Relaxed point defects in BaTi6O13 (P-1)

Each is one defect in a periodic cell, named by the atoms that it adds and removes. Nearby atoms may have rearranged, and its site needn't be the most stable one. Unless it was free, the lattice is the bulk crystal's, which may come from another functional.

O in place of one Ti atom (Ba6O79Ti35, charge -3, atomic moments summing to 0.9 μB), loosely relaxed in r2SCAN:
120
Lattice="-4.8654 1.9494 9.3232 -6.4695 4.5915 -9.3516 -11.1086 -6.6417 0" pbc="T T T"
O -13.76 -0.071 -8.387
Ba -15.894 -1.64 -8.18
Ti -12.506 -0.928 -7.18
Ti -8.523 2.597 -7.039
O -12.596 1.046 -6.411
O -7.772 4.295 -6.002
O -14.125 -1.314 -5.776
O -7.265 1.473 -5.849
O -5.109 3.435 -5.836
O -11.843 0.237 -5.679
O -9.917 2.386 -5.67
O -16.863 -0.456 -5.647
O -9.313 -0.361 -5.566
Ti -11.008 3.757 -4.756
Ti -17.544 -2.085 -4.718
Ti -15.029 0.037 -4.703
Ti -14.528 -2.852 -4.649
Ti -7.475 -0.017 -4.64
Ti -10.325 0.889 -4.458
O -15.729 -1.689 -3.769
O -18.443 -0.778 -3.654
O -10.869 -0.729 -3.55
O -11.49 2.129 -3.64
O -4.015 2.183 -3.645
O -13.044 -2.568 -3.457
O -16.355 1.068 -3.543
O -6.668 3.094 -3.501
O -13.653 0.241 -3.407
O -6.145 0.304 -3.388
O -8.756 1.133 -3.444
O -9.418 4.022 -3.442
Ti -11.947 -3.907 -2.612
Ti -8.3 2.821 -2.562
Ti -12.961 1.908 -2.336
Ti -5.419 1.925 -2.3
Ti -20.235 -1.055 -2.249
Ti -12.701 -1.032 -2.199
Ti -5.211 -1.034 -2.186
O -19.554 0.49 -1.426
O -12.07 0.53 -1.378
O -4.561 0.572 -1.354
O -10.768 -4.772 -1.312
O -11.49 -2.257 -1.322
O -14.61 1.749 -1.341
O -7.101 1.848 -1.272
O -7.867 4.351 -1.345
O -15.993 -3.291 -1.222
O -8.458 -3.271 -1.249
Ba -16.788 -0.498 -1.224
Ba -9.202 -0.542 -1.161
O -17.052 2.433 -1.163
O -12.364 3.273 -1.214
O -13.248 -4.119 -1.121
O -14.074 -1.382 -1.055
O -6.562 -1.329 -1.104
O -9.602 2.461 -1.094
O -10.456 5.216 -1.057
Ti -14.51 -3.097 -0.202
Ti -10.866 3.488 -0.205
Ti -7.039 -3.117 0.018
Ti -15.468 2.98 0.137
Ti -11.575 -3.601 0.182
Ti -7.931 2.942 0.224
O -5.374 -2.542 0.919
O -12.055 -5.31 1.008
O -8.387 1.299 1.045
O -12.86 -2.559 1.069
O -7.959 -1.82 1.095
O -15.925 1.306 1.056
O -9.223 4.035 1.068
O -10.115 -3.386 1.182
Ba -5.791 0.24 1.228
Ba -13.231 0.42 1.169
O -13.946 3.197 1.177
O -6.447 3.25 1.196
O -14.618 -4.435 1.288
O -15.306 -1.896 1.279
O -10.986 2.174 1.289
O -11.693 4.692 1.28
O -17.882 -0.65 1.356
O -10.432 -0.602 1.362
O -2.935 -0.602 1.371
Ti -9.817 0.894 2.176
Ti -2.318 0.988 2.171
Ti -17.031 -1.982 2.322
Ti -9.328 -2.04 2.28
Ti -14.117 -2.745 2.574
Ti -10.473 3.83 2.579
O -16.244 -0.375 3.341
O -8.76 -0.335 3.329
O -13.033 -4.103 3.396
O -9.402 2.511 3.418
O -15.743 -3.16 3.482
O -8.468 -3.184 3.493
O -13.6 -1.189 3.485
O -18.424 -2.226 3.623
O -10.983 -2.224 3.614
O -6.074 -1.016 3.589
O -11.472 0.655 3.574
O -4.005 0.719 3.596
O -6.72 1.633 3.719
Ti -11.557 -3.825 4.588
Ti -11.875 -0.928 4.648
Ti -14.912 -0.069 4.592
Ti -7.377 -0.133 4.599
Ti -7.949 2.744 4.642
Ti -4.936 2.026 4.673
O -13.049 0.31 5.569
O -5.594 0.386 5.643
O -12.523 -2.502 5.652
O -8.307 1.261 5.709
O -17.339 -3.5 5.795
O -7.687 -1.552 5.828
O -15.168 -1.538 5.82
O -14.699 -4.371 5.946
O -10.417 -0.614 5.854
Ti -9.395 -1.962 6.738
Ti -13.899 -2.656 7.027
O -8.827 -0.283 7.961
Ba -6.646 1.493 8.089

O in place of one Ti atom (Ba6O79Ti35, charge -5, atomic moments summing to 0.9 μB), loosely relaxed in r2SCAN:
120
Lattice="-4.8654 1.9494 9.3232 -6.4695 4.5915 -9.3516 -11.1086 -6.6417 0" pbc="T T T"
Ba -15.788 -1.557 -8.106
O -13.581 0.225 -8.048
Ti -12.523 -1.033 -7.093
Ti -8.557 2.699 -7.019
Ti -13.177 1.865 -6.738
O -13.923 -1.599 -6.019
O -17.482 -0.535 -5.967
O -12.033 0.525 -5.925
O -7.278 1.426 -5.897
O -7.804 4.137 -5.895
O -5.1 3.394 -5.811
O -9.963 2.395 -5.71
O -9.377 -0.389 -5.628
Ti -10.593 0.766 -4.719
Ti -10.908 3.745 -4.662
Ti -14.604 -2.697 -4.638
Ti -17.395 -2.051 -4.629
Ti -7.531 0.026 -4.645
O -15.673 -1.075 -4.51
O -3.947 2.053 -3.672
O -18.354 -0.775 -3.552
O -10.958 -0.763 -3.63
O -11.483 2.128 -3.644
O -6.868 2.933 -3.636
O -8.9 1.064 -3.528
O -16.515 1.26 -3.472
O -13.09 -2.578 -3.432
O -6.187 0.326 -3.432
O -9.453 4.024 -3.422
O -16.03 -2.473 -3.203
O -13.534 0.289 -3.237
Ti -11.977 -3.91 -2.631
Ti -8.395 2.626 -2.631
Ti -5.428 2.158 -2.451
Ti -12.934 1.818 -2.363
Ti -20.127 -1.085 -2.195
Ti -12.716 -0.991 -2.217
Ti -5.124 -0.923 -2.244
O -19.526 0.512 -1.384
O -4.574 0.626 -1.448
O -7.149 1.846 -1.358
O -10.749 -4.781 -1.344
O -11.424 -2.275 -1.322
Ba -16.628 -0.47 -1.301
O -12.008 0.524 -1.289
O -14.622 1.816 -1.317
O -7.828 4.34 -1.33
O -8.479 -3.275 -1.22
Ba -9.263 -0.493 -1.211
O -12.349 3.297 -1.204
O -13.199 -4.127 -1.107
O -6.569 -1.301 -1.099
O -17.067 2.497 -1.101
O -9.616 2.461 -1.094
O -10.404 5.236 -1.05
O -16.003 -3.483 -0.966
O -14.056 -1.418 -1.029
Ti -6.964 -2.934 -0.228
Ti -10.896 3.526 -0.223
Ti -14.459 -3.127 -0.131
Ti -11.523 -3.539 0.134
Ti -15.462 2.897 0.225
Ti -7.939 2.999 0.158
O -11.926 -5.314 0.937
O -15.838 1.29 1.034
O -8.364 1.288 0.985
O -12.777 -2.555 1.107
O -5.359 -2.481 1.065
O -13.936 3.26 1.149
O -9.19 4.043 1.073
O -10.037 -3.36 1.163
O -7.818 -1.814 1.231
O -17.748 -0.682 1.186
Ba -13.188 0.412 1.217
Ba -5.546 0.484 1.197
O -6.469 3.202 1.213
O -15.287 -1.925 1.282
O -10.386 -0.584 1.329
O -10.965 2.191 1.287
O -11.658 4.724 1.27
O -14.453 -4.411 1.379
O -2.801 -0.463 1.423
Ti -9.74 0.94 2.138
Ti -17.012 -2.001 2.255
Ti -9.478 -2.02 2.336
Ti -12.99 -5.585 2.38
Ti -14.112 -2.804 2.605
Ti -10.511 3.825 2.557
O -16.212 -0.382 3.315
O -8.776 -0.284 3.339
O -8.299 -2.975 3.424
O -9.368 2.507 3.372
O -15.782 -3.175 3.478
O -13.6 -1.189 3.481
O -6.095 -1.167 3.514
O -13.165 -4.052 3.583
O -18.4 -2.231 3.606
O -10.974 -2.216 3.59
O -11.512 0.657 3.569
O -4.008 0.679 3.644
O -6.681 1.58 3.703
Ti -7.889 2.851 4.524
Ti -14.901 -0.12 4.58
Ti -7.421 -0.043 4.638
Ti -11.434 -3.826 4.683
Ti -11.89 -0.88 4.661
Ti -4.886 2.003 4.682
O -12.573 -2.484 5.633
O -13.092 0.306 5.57
O -5.617 0.345 5.616
O -8.317 1.248 5.679
O -17.305 -3.526 5.793
O -15.184 -1.56 5.806
O -7.674 -1.504 5.825
O -10.445 -0.574 5.847
O -14.665 -4.398 5.978
Ti -9.332 -1.887 6.715
Ti -13.907 -2.701 6.997
O -8.868 -0.208 7.96
Ba -6.629 1.523 8.131

Ba in place of one O atom (Ba7O77Ti36, charge +2, atomic moments summing to 1.8 μB), loosely relaxed in r2SCAN:
120
Lattice="-4.8654 1.9494 9.3232 -6.4695 4.5915 -9.3516 -11.1086 -6.6417 0" pbc="T T T"
O -13.52 -0.187 -8.389
Ba -15.936 -1.772 -8.207
Ti -8.536 2.642 -7.025
Ti -13.948 0.516 -6.74
O -12.114 0.481 -6.045
O -7.805 4.278 -5.947
O -14.25 -1.184 -5.817
O -7.303 1.494 -5.825
O -5.131 3.448 -5.78
O -9.982 2.468 -5.692
O -9.379 -0.367 -5.63
O -16.924 -0.454 -5.527
Ti -10.607 0.737 -4.763
Ti -14.541 -2.756 -4.686
Ti -17.567 -2.096 -4.68
Ti -7.56 0.028 -4.622
Ti -15.181 -0.048 -4.402
Ti -10.6 3.8 -4.402
O -11.579 2.198 -3.815
O -15.798 -1.731 -3.632
O -18.488 -0.791 -3.552
O -10.976 -0.753 -3.638
O -3.987 2.214 -3.644
O -13.041 -2.566 -3.452
O -8.912 1.127 -3.512
O -6.677 3.058 -3.462
O -13.659 0.247 -3.358
O -16.458 1.079 -3.429
O -6.229 0.306 -3.349
O -9.243 4.015 -3.316
Ti -12.005 -3.912 -2.592
Ti -8.248 2.542 -2.502
Ti -12.912 1.918 -2.365
Ti -5.374 1.985 -2.385
Ti -12.63 -1.031 -2.215
Ti -5.253 -0.996 -2.164
Ti -20.124 -1.02 -2.132
O -19.55 0.535 -1.354
O -11.993 0.559 -1.433
O -4.544 0.573 -1.427
O -14.574 1.817 -1.413
O -10.766 -4.784 -1.284
O -11.465 -2.261 -1.304
O -8.481 -3.249 -1.173
Ba -16.743 -0.51 -1.18
Ba -9.245 -0.526 -1.189
O -7.095 1.796 -1.247
O -17.028 2.442 -1.18
O -12.336 3.284 -1.232
O -7.8 4.374 -1.224
O -13.211 -4.129 -1.087
O -15.961 -3.4 -1.112
O -14.031 -1.364 -1.053
O -6.584 -1.32 -0.969
O -9.569 2.499 -1.042
O -10.417 5.194 -1.022
Ti -14.433 -3.003 -0.207
Ti -10.895 3.519 -0.169
Ti -6.916 -3.072 -0.141
Ti -15.322 3 0.07
Ti -11.529 -3.63 0.2
Ti -7.992 3.124 0.207
O -5.291 -2.607 0.926
Ba -5.582 0.888 0.861
O -15.642 1.208 0.886
O -12.015 -5.331 1.037
O -8.329 1.318 1.046
O -12.787 -2.554 1.105
O -9.221 4.091 1.149
Ba -13.058 0.395 1.187
O -13.889 3.222 1.174
O -6.466 3.262 1.216
O -14.525 -4.4 1.329
O -10.107 -3.462 1.311
O -15.252 -1.92 1.307
O -10.918 2.186 1.344
O -11.684 4.705 1.308
O -7.856 -2.331 1.441
O -17.744 -0.705 1.35
O -10.317 -0.609 1.396
O -2.946 -0.571 1.384
Ti -16.895 0.795 2.065
Ti -9.653 0.977 2.191
Ti -2.265 0.99 2.201
Ti -16.937 -2.064 2.318
Ti -9.599 -2.013 2.395
Ti -14.038 -2.765 2.589
Ti -10.518 3.821 2.637
Ba -6.065 -1.51 2.968
O -16.189 -0.408 3.364
O -8.648 -0.349 3.368
O -9.37 2.524 3.448
O -13.06 -4.139 3.477
O -15.722 -3.225 3.489
O -13.585 -1.199 3.525
O -18.391 -2.195 3.62
O -4.085 0.593 3.609
O -11.504 0.674 3.63
O -11.029 -2.223 3.651
O -8.551 -3.075 3.752
O -6.774 1.559 3.782
Ti -7.877 2.947 4.571
Ti -11.658 -3.855 4.739
Ti -11.898 -0.869 4.669
Ti -14.862 -0.142 4.681
Ti -4.92 1.999 4.688
Ti -7.619 0.142 4.899
O -5.671 0.216 5.527
O -13.122 0.324 5.597
O -12.558 -2.468 5.713
O -17.322 -3.53 5.792
O -7.68 -1.519 5.773
O -8.411 1.413 5.823
O -15.179 -1.574 5.859
O -10.412 -0.559 5.856
O -14.723 -4.496 5.982
Ti -9.377 -1.923 6.704
Ti -13.927 -2.629 7.085
O -8.827 -0.252 7.94
Ba -6.619 1.543 8.174

Ba in place of one O atom (Ba7O77Ti36, charge +4), relaxed in r2SCAN:
120
Lattice="-4.8654 1.9494 9.3232 -6.4695 4.5915 -9.3516 -11.1086 -6.6417 0" pbc="T T T"
Ba -15.825 -1.549 -8.175
O -13.598 0.178 -8.001
Ti -8.564 2.624 -7.022
Ti -13.071 1.864 -6.725
O -7.758 4.281 -5.991
O -12.02 0.515 -5.874
O -14.743 1.438 -5.857
O -7.292 1.479 -5.858
O -5.133 3.434 -5.865
O -14.092 -1.321 -5.727
O -9.96 2.386 -5.689
O -16.79 -0.429 -5.601
O -9.384 -0.399 -5.514
Ti -14.635 -2.895 -4.805
Ti -17.556 -2.109 -4.708
Ti -15.046 -0.016 -4.67
Ti -10.58 0.808 -4.668
Ti -10.879 3.775 -4.674
Ti -7.536 0.037 -4.64
O -15.667 -1.689 -3.749
O -4.074 2.15 -3.685
O -18.439 -0.787 -3.637
O -11.511 2.096 -3.583
O -13.087 -2.787 -3.528
O -11.012 -0.729 -3.498
O -16.315 1.055 -3.542
O -8.856 1.121 -3.505
O -6.689 3.09 -3.5
O -9.422 4.013 -3.468
O -6.256 0.227 -3.301
O -13.559 0.305 -3.302
Ti -13.2 2.183 -2.646
Ti -8.357 2.69 -2.614
Ti -11.91 -4.066 -2.542
Ti -12.82 -1.342 -2.527
Ti -20.09 -1.054 -2.287
Ti -5.436 1.967 -2.296
Ti -5.109 -1.011 -2.214
O -11.521 -2.192 -1.385
Ba -8.605 -0.618 -1.353
O -19.505 0.486 -1.409
O -4.541 0.577 -1.395
O -14.584 1.775 -1.387
O -10.729 -4.782 -1.269
O -7.133 1.832 -1.301
O -7.895 4.34 -1.345
O -15.954 -3.311 -1.206
O -8.443 -3.303 -1.182
Ba -16.731 -0.554 -1.205
O -12.295 3.096 -1.232
O -10.471 5.299 -1.153
O -13.2 -4.107 -1.076
O -13.989 -1.345 -1.093
O -17.078 2.367 -1.094
O -9.63 2.464 -1.099
O -6.375 -1.468 -0.97
Ba -11.409 0.624 -0.74
Ti -10.85 3.755 -0.273
Ti -14.467 -3.027 -0.194
Ti -6.992 -3.15 -0.091
Ti -11.581 -3.528 0.198
Ti -15.394 2.979 0.151
Ti -7.961 2.986 0.177
O -11.997 -5.256 1.028
O -15.922 1.29 1.001
O -8.381 1.315 1.021
O -9.263 4.052 1.033
O -5.33 -2.588 1.128
O -12.83 -2.506 1.098
O -10.059 -3.355 1.175
Ba -5.638 0.456 1.207
O -13.931 3.167 1.195
O -6.453 3.253 1.155
O -11.72 4.683 1.232
O -14.556 -4.402 1.321
O -15.294 -1.897 1.299
O -7.789 -1.882 1.294
O -10.35 -0.605 1.276
O -10.987 2.128 1.294
O -17.871 -0.655 1.385
O -2.91 -0.58 1.378
Ba -13.616 0.371 1.591
Ti -17.248 0.905 2.206
Ti -9.744 0.966 2.189
Ti -2.232 1.001 2.169
Ti -17.019 -2.053 2.293
Ti -9.509 -1.997 2.282
Ti -10.527 3.787 2.535
Ti -14.134 -2.828 2.614
O -8.789 -0.337 3.32
O -13.005 -4.121 3.434
O -16.202 -0.334 3.358
O -9.423 2.51 3.405
O -15.78 -3.189 3.488
O -6.115 -1.179 3.536
O -18.442 -2.276 3.601
O -10.933 -2.221 3.619
O -13.635 -1.276 3.601
O -11.535 0.652 3.585
O -4.019 0.687 3.621
O -6.751 1.608 3.689
Ti -7.412 0.036 4.506
Ti -11.549 -3.823 4.622
Ti -11.908 -0.884 4.632
Ti -14.938 -0.131 4.733
Ti -4.916 2.002 4.711
Ti -7.97 2.813 4.653
O -13.107 0.278 5.587
O -5.634 0.324 5.595
O -12.464 -2.515 5.704
O -7.861 -1.457 5.73
O -8.355 1.247 5.683
O -6.256 3.061 5.812
O -14.668 -4.357 5.943
O -15.168 -1.601 5.866
O -10.473 -0.6 5.891
Ti -9.543 -1.964 6.754
Ti -13.864 -2.708 7.009
O -8.815 -0.336 7.982
Ba -6.691 1.524 8.139

Ba in place of one O atom (Ba7O77Ti36, charge +3, atomic moments summing to 0.9 μB), loosely relaxed in r2SCAN:
120
Lattice="-4.8654 1.9494 9.3232 -6.4695 4.5915 -9.3516 -11.1086 -6.6417 0" pbc="T T T"
O -13.506 -0.199 -8.306
Ba -15.936 -1.747 -8.197
Ti -8.537 2.642 -7.028
Ti -13.889 0.501 -6.649
O -12.123 0.473 -6.054
O -7.81 4.274 -5.952
O -14.296 -1.165 -5.824
O -7.303 1.495 -5.821
O -5.132 3.452 -5.779
O -9.991 2.463 -5.69
O -9.39 -0.353 -5.639
O -16.94 -0.454 -5.52
Ti -14.544 -2.771 -4.669
Ti -17.575 -2.099 -4.687
Ti -10.532 0.757 -4.698
Ti -7.538 0.024 -4.634
Ti -15.211 -0.058 -4.372
Ti -10.615 3.805 -4.396
O -11.601 2.2 -3.839
O -15.811 -1.739 -3.624
O -18.501 -0.795 -3.553
O -10.975 -0.735 -3.642
O -3.986 2.221 -3.649
O -13.044 -2.562 -3.467
O -8.923 1.129 -3.516
O -6.682 3.051 -3.466
O -13.677 0.238 -3.362
O -16.473 1.076 -3.423
O -6.238 0.302 -3.343
O -9.253 4.015 -3.319
Ti -12.005 -3.914 -2.594
Ti -8.244 2.562 -2.493
Ti -12.922 1.92 -2.378
Ti -5.371 1.987 -2.392
Ti -12.638 -1.029 -2.216
Ti -5.26 -0.998 -2.157
Ti -20.137 -1.019 -2.138
O -19.555 0.534 -1.353
O -11.997 0.56 -1.448
O -4.547 0.57 -1.437
O -14.578 1.817 -1.426
O -10.769 -4.781 -1.292
O -11.471 -2.257 -1.311
O -7.098 1.796 -1.255
O -8.473 -3.254 -1.151
Ba -16.747 -0.538 -1.198
Ba -9.247 -0.525 -1.194
O -17.033 2.423 -1.161
O -12.343 3.279 -1.242
O -7.811 4.359 -1.238
O -13.214 -4.126 -1.095
O -15.964 -3.413 -1.106
O -14.034 -1.364 -1.056
O -9.574 2.501 -1.037
O -10.423 5.195 -1.021
O -6.575 -1.33 -0.935
Ti -14.432 -3 -0.208
Ti -10.908 3.518 -0.173
Ti -6.906 -3.088 -0.127
Ti -15.297 3.002 0.058
Ti -11.536 -3.626 0.194
Ti -8.012 3.131 0.215
Ba -5.57 0.943 0.844
O -15.588 1.17 0.843
O -5.277 -2.639 0.933
O -12.024 -5.331 1.03
O -8.321 1.324 1.046
O -12.788 -2.546 1.102
O -9.229 4.108 1.149
Ba -13.027 0.385 1.179
O -13.877 3.217 1.172
O -6.478 3.286 1.21
O -14.519 -4.392 1.328
O -10.12 -3.45 1.3
O -15.251 -1.921 1.306
O -17.705 -0.69 1.331
O -10.908 2.19 1.344
O -11.686 4.707 1.307
O -10.293 -0.618 1.396
O -2.956 -0.575 1.388
O -7.829 -2.4 1.497
Ti -16.824 0.779 2.017
Ti -9.643 0.976 2.192
Ti -2.269 0.991 2.198
Ti -16.935 -2.072 2.326
Ti -9.592 -2.03 2.398
Ti -14.036 -2.76 2.582
Ti -10.519 3.823 2.638
Ba -6.031 -1.439 2.926
O -16.182 -0.389 3.352
O -8.64 -0.357 3.364
O -9.373 2.526 3.448
O -13.07 -4.14 3.478
O -15.727 -3.213 3.487
O -13.589 -1.193 3.526
O -18.397 -2.187 3.614
O -4.088 0.596 3.614
O -11.496 0.671 3.628
O -11.026 -2.224 3.654
O -8.551 -3.099 3.762
O -6.776 1.56 3.779
Ti -7.874 2.939 4.564
Ti -11.677 -3.862 4.741
Ti -11.896 -0.876 4.667
Ti -14.85 -0.141 4.679
Ti -4.922 2.006 4.684
Ti -7.622 0.135 4.9
O -5.678 0.22 5.53
O -13.13 0.33 5.587
O -12.564 -2.462 5.714
O -17.323 -3.525 5.785
O -7.699 -1.523 5.772
O -8.421 1.41 5.815
O -15.18 -1.559 5.859
O -10.427 -0.559 5.87
O -14.727 -4.49 5.981
Ti -9.389 -1.93 6.706
Ti -13.925 -2.623 7.092
O -8.834 -0.257 7.944
Ba -6.629 1.546 8.159

Ba in place of one O atom (Ba7O77Ti36, charge +1, atomic moments summing to 0.9 μB), loosely relaxed in r2SCAN:
120
Lattice="-4.8654 1.9494 9.3232 -6.4695 4.5915 -9.3516 -11.1086 -6.6417 0" pbc="T T T"
O -13.533 -0.18 -8.41
Ba -15.923 -1.772 -8.206
Ti -8.535 2.649 -7.022
Ti -13.95 0.524 -6.728
O -12.125 0.506 -6.037
O -14.201 -1.224 -5.852
O -7.797 4.28 -5.945
O -7.307 1.495 -5.826
O -5.125 3.442 -5.787
O -9.986 2.474 -5.696
O -9.379 -0.368 -5.627
O -16.906 -0.455 -5.548
Ti -10.622 0.741 -4.774
Ti -14.546 -2.749 -4.694
Ti -17.54 -2.096 -4.664
Ti -7.565 0.024 -4.619
Ti -15.147 -0.075 -4.458
Ti -10.601 3.803 -4.403
O -11.574 2.203 -3.806
O -15.818 -1.732 -3.625
O -18.481 -0.788 -3.557
O -10.98 -0.757 -3.639
O -3.995 2.22 -3.627
O -8.911 1.128 -3.507
O -6.682 3.048 -3.465
O -13.042 -2.572 -3.446
O -13.643 0.249 -3.363
O -16.45 1.076 -3.436
O -6.231 0.304 -3.348
O -9.24 4.015 -3.318
Ti -12.003 -3.907 -2.589
Ti -8.248 2.54 -2.502
Ti -12.916 1.911 -2.366
Ti -5.378 1.976 -2.382
Ti -12.629 -1.025 -2.224
Ti -5.253 -1.009 -2.158
Ti -20.119 -1.017 -2.138
O -19.545 0.535 -1.359
O -11.991 0.557 -1.424
O -4.547 0.569 -1.42
O -14.573 1.809 -1.405
O -10.76 -4.787 -1.283
O -11.461 -2.263 -1.306
O -8.483 -3.247 -1.178
Ba -16.728 -0.506 -1.199
Ba -9.248 -0.528 -1.188
O -7.098 1.795 -1.238
O -17.031 2.45 -1.185
O -12.334 3.281 -1.229
O -7.797 4.374 -1.225
O -13.207 -4.132 -1.082
O -15.959 -3.406 -1.106
O -14.028 -1.366 -1.054
O -6.588 -1.319 -0.973
O -9.572 2.498 -1.042
O -10.412 5.195 -1.024
Ti -14.431 -3.004 -0.204
Ti -10.894 3.519 -0.168
Ti -6.927 -3.084 -0.123
Ti -15.338 2.991 0.078
Ti -11.52 -3.627 0.201
Ti -7.985 3.122 0.208
O -5.299 -2.595 0.929
Ba -5.576 0.886 0.87
O -15.681 1.225 0.903
O -12.006 -5.333 1.038
O -8.332 1.318 1.048
O -12.779 -2.554 1.106
O -9.22 4.087 1.147
Ba -13.086 0.402 1.194
O -13.898 3.228 1.177
O -6.459 3.25 1.214
O -14.518 -4.401 1.332
O -10.101 -3.464 1.311
O -15.243 -1.92 1.305
O -17.764 -0.731 1.328
O -10.927 2.187 1.345
O -11.684 4.71 1.303
O -7.859 -2.305 1.439
O -10.322 -0.605 1.394
O -2.944 -0.564 1.383
Ti -16.97 0.791 2.064
Ti -9.661 0.973 2.19
Ti -2.249 0.987 2.21
Ti -16.938 -2.061 2.313
Ti -9.589 -2.012 2.404
Ti -14.033 -2.772 2.591
Ti -10.522 3.817 2.633
Ba -6.073 -1.504 2.982
O -16.202 -0.409 3.357
O -8.655 -0.338 3.372
O -9.375 2.527 3.449
O -13.045 -4.138 3.476
O -15.715 -3.23 3.487
O -13.588 -1.2 3.521
O -18.37 -2.201 3.612
O -11.035 -2.218 3.647
O -4.085 0.594 3.61
O -11.508 0.675 3.63
O -8.56 -3.05 3.76
O -6.768 1.557 3.79
Ti -7.889 2.967 4.582
Ti -11.623 -3.851 4.736
Ti -11.903 -0.869 4.676
Ti -14.876 -0.14 4.666
Ti -4.932 2.002 4.686
Ti -7.618 0.15 4.902
O -5.667 0.219 5.538
O -13.125 0.325 5.601
O -12.556 -2.474 5.709
O -17.323 -3.528 5.799
O -7.673 -1.514 5.781
O -8.41 1.416 5.831
O -15.178 -1.578 5.855
O -10.411 -0.564 5.853
O -14.723 -4.5 5.982
Ti -9.376 -1.94 6.701
Ti -13.926 -2.628 7.079
O -8.826 -0.249 7.947
Ba -6.618 1.541 8.181

Ti in place of one O atom (Ba6O77Ti37, charge +2, atomic moments summing to 1.8 μB), loosely relaxed in r2SCAN:
120
Lattice="-4.8654 1.9494 9.3232 -6.4695 4.5915 -9.3516 -11.1086 -6.6417 0" pbc="T T T"
Ba -15.829 -1.609 -8.157
O -13.578 0.212 -8.07
Ti -8.488 2.635 -7.083
Ti -13.148 1.863 -6.796
O -7.792 4.288 -5.998
O -7.26 1.485 -5.857
O -14.156 -1.348 -5.785
O -9.949 2.407 -5.765
O -5.129 3.43 -5.819
O -16.889 -0.447 -5.642
O -9.295 -0.378 -5.63
Ti -17.567 -2.101 -4.726
Ti -12.532 -0.929 -4.731
Ti -15.196 0.017 -4.693
Ti -7.453 0.012 -4.667
Ti -10.315 0.903 -4.676
Ti -10.924 3.766 -4.692
Ti -14.642 -2.94 -4.639
O -15.748 -1.678 -3.742
O -11.507 2.095 -3.71
O -18.464 -0.793 -3.628
O -10.908 -0.718 -3.606
O -16.386 1.095 -3.551
O -4.026 2.143 -3.631
O -13.02 -2.495 -3.467
O -13.599 0.155 -3.464
O -8.789 1.116 -3.504
O -6.674 3.076 -3.509
O -9.443 3.996 -3.463
O -6.152 0.265 -3.366
Ti -11.972 -3.933 -2.595
Ti -8.309 2.731 -2.605
Ti -12.882 1.944 -2.347
Ti -5.449 1.922 -2.293
Ti -20.204 -1.08 -2.228
Ti -5.164 -1.018 -2.191
Ti -12.699 -1.06 -1.98
O -19.559 0.49 -1.403
O -4.557 0.553 -1.364
O -14.594 1.763 -1.385
O -7.868 4.322 -1.358
O -10.794 -4.779 -1.313
O -11.468 -2.25 -1.259
Ba -16.752 -0.563 -1.277
O -12.068 0.55 -1.339
O -7.128 1.811 -1.306
O -12.349 3.297 -1.252
O -16.007 -3.326 -1.196
O -8.515 -3.289 -1.205
Ba -9.212 -0.467 -1.207
O -13.254 -4.088 -1.122
O -17.065 2.447 -1.136
O -9.598 2.464 -1.098
O -10.436 5.204 -1.059
O -6.543 -1.374 -1.035
O -14.116 -1.372 -0.948
Ti -14.537 -3.129 -0.161
Ti -7.004 -3.057 -0.229
Ti -10.859 3.504 -0.212
Ti -15.398 2.996 0.145
Ti -11.59 -3.62 0.221
Ti -7.958 2.988 0.169
O -15.784 1.261 0.913
O -12.042 -5.301 1.03
O -8.38 1.299 1.016
O -12.863 -2.579 1.108
O -5.322 -2.574 1.136
O -13.891 3.204 1.132
O -9.207 4.042 1.061
O -10.081 -3.389 1.194
Ba -13.184 0.434 1.238
Ba -5.719 0.407 1.195
O -6.454 3.193 1.199
O -14.627 -4.429 1.313
O -15.332 -1.898 1.338
O -7.822 -1.883 1.28
O -17.893 -0.718 1.289
O -2.911 -0.583 1.349
O -10.952 2.183 1.304
O -11.666 4.709 1.271
O -10.384 -0.618 1.353
Ti -17.229 0.901 1.916
Ti -9.739 0.952 2.176
Ti -2.309 0.984 2.188
Ti -17.059 -2.079 2.28
Ti -9.555 -2.001 2.299
Ti -14.136 -2.752 2.593
Ti -10.471 3.815 2.567
O -8.771 -0.341 3.348
O -13.066 -4.111 3.434
O -16.317 -0.189 3.41
O -9.383 2.5 3.417
O -15.786 -3.151 3.501
O -8.292 -3.139 3.479
O -13.581 -1.208 3.515
O -6.117 -1.2 3.518
O -18.426 -2.237 3.649
O -10.952 -2.236 3.624
O -11.458 0.644 3.592
O -4.03 0.695 3.587
O -6.736 1.587 3.723
Ti -7.431 -0.097 4.62
Ti -7.918 2.748 4.639
Ti -11.649 -3.848 4.656
Ti -11.818 -0.904 4.683
Ti -14.748 -0.121 4.65
Ti -4.925 2.02 4.677
O -13.057 0.31 5.58
O -5.613 0.331 5.586
O -12.538 -2.489 5.677
O -8.323 1.225 5.717
O -17.344 -3.526 5.799
O -7.677 -1.558 5.813
O -15.194 -1.541 5.839
O -10.407 -0.614 5.885
O -14.7 -4.38 5.958
Ti -9.317 -1.972 6.731
Ti -13.941 -2.716 7.023
O -8.831 -0.298 7.997
Ba -6.619 1.499 8.113
